Relaxed point defects in Cd7I12 (P2/m)

Each is one defect in a periodic cell, named by the atoms that it adds and removes. Nearby atoms may have rearranged, and its site needn't be the most stable one. Unless it was free, the lattice is the bulk crystal's, which may come from another functional.

One Cd vacancy (Cd27I48), relaxed in r2SCAN+rVV10:
75
Lattice="2.261 8.5016 -6.98 2.261 -8.5016 -6.98 -22.2136 0 -6.8405" pbc="T T T"
I -1.537 0.08 -15.709
I -9.001 -0.044 -15.588
I -12.674 -2.251 -15.476
I -12.725 2.002 -15.508
I -16.46 -4.488 -15.339
I -16.429 -0.207 -15.326
I -16.467 4.034 -15.335
Cd -4.042 0.047 -13.994
Cd -7.726 -2.138 -13.892
Cd -7.747 2.103 -13.902
Cd -11.392 -4.317 -13.779
Cd -11.421 -0.088 -13.819
Cd -11.444 4.173 -13.834
Cd -15.095 -2.28 -13.699
Cd -15.088 1.99 -13.683
Cd -15.239 6.272 -13.687
Cd -18.827 -4.299 -13.628
Cd -18.698 -0.192 -13.381
Cd -18.591 4.127 -13.198
I -19.149 -7.092 -12.5
I -2.77 -2.042 -12.315
I 0.945 0.181 -12.284
I -2.774 2.195 -12.282
I -6.438 -4.234 -12.205
I -6.457 0.007 -12.212
I -6.459 4.25 -12.196
I -10.129 -6.435 -12.117
I -13.9 -4.483 -12.118
I -10.131 -2.191 -12.102
I -10.146 2.063 -12.137
I -13.79 4.149 -12.051
I -10.13 6.318 -12.106
I -13.793 -0.162 -12.024
I -17.481 -2.409 -11.82
I -17.371 1.872 -11.751
I -17.376 6.228 -11.735
I -0.46 -1.861 -9.082
I -0.255 -6.225 -8.956
I -0.262 2.292 -8.918
I -3.933 -4.157 -8.772
I -3.966 0.126 -8.767
I -3.817 4.394 -8.756
I -7.566 -6.356 -8.685
I -7.582 -2.098 -8.669
I -7.571 2.177 -8.688
I -7.556 6.416 -8.704
I -11.269 -4.293 -8.602
I -11.224 -0.042 -8.589
I -14.756 2.041 -8.62
I -11.226 4.232 -8.601
I 0.157 6.643 -8.621
I -14.97 -2.215 -8.488
I -18.676 -0.161 -8.381
Cd 0.917 -3.829 -7.526
Cd 1.007 0.097 -7.358
Cd 0.928 -8.046 -7.105
Cd -2.646 -6.214 -7.062
Cd -2.694 -1.989 -7.078
Cd -17.174 1.865 -7.071
Cd -2.636 2.228 -7.079
Cd 1.096 4.171 -7.092
Cd -6.329 -4.198 -6.981
Cd -6.34 0.062 -6.977
Cd -6.297 4.316 -7.021
Cd -2.535 6.498 -7.042
Cd -10.003 -2.146 -6.898
Cd -9.99 2.123 -6.908
Cd -13.67 -0.111 -6.82
I -1.295 -4.088 -5.467
I -1.315 0.125 -5.435
I -1.336 4.38 -5.363
I -5.032 -2.049 -5.281
I -5.032 2.219 -5.311
I -8.709 0.017 -5.205
I -16.098 -0.039 -5.081
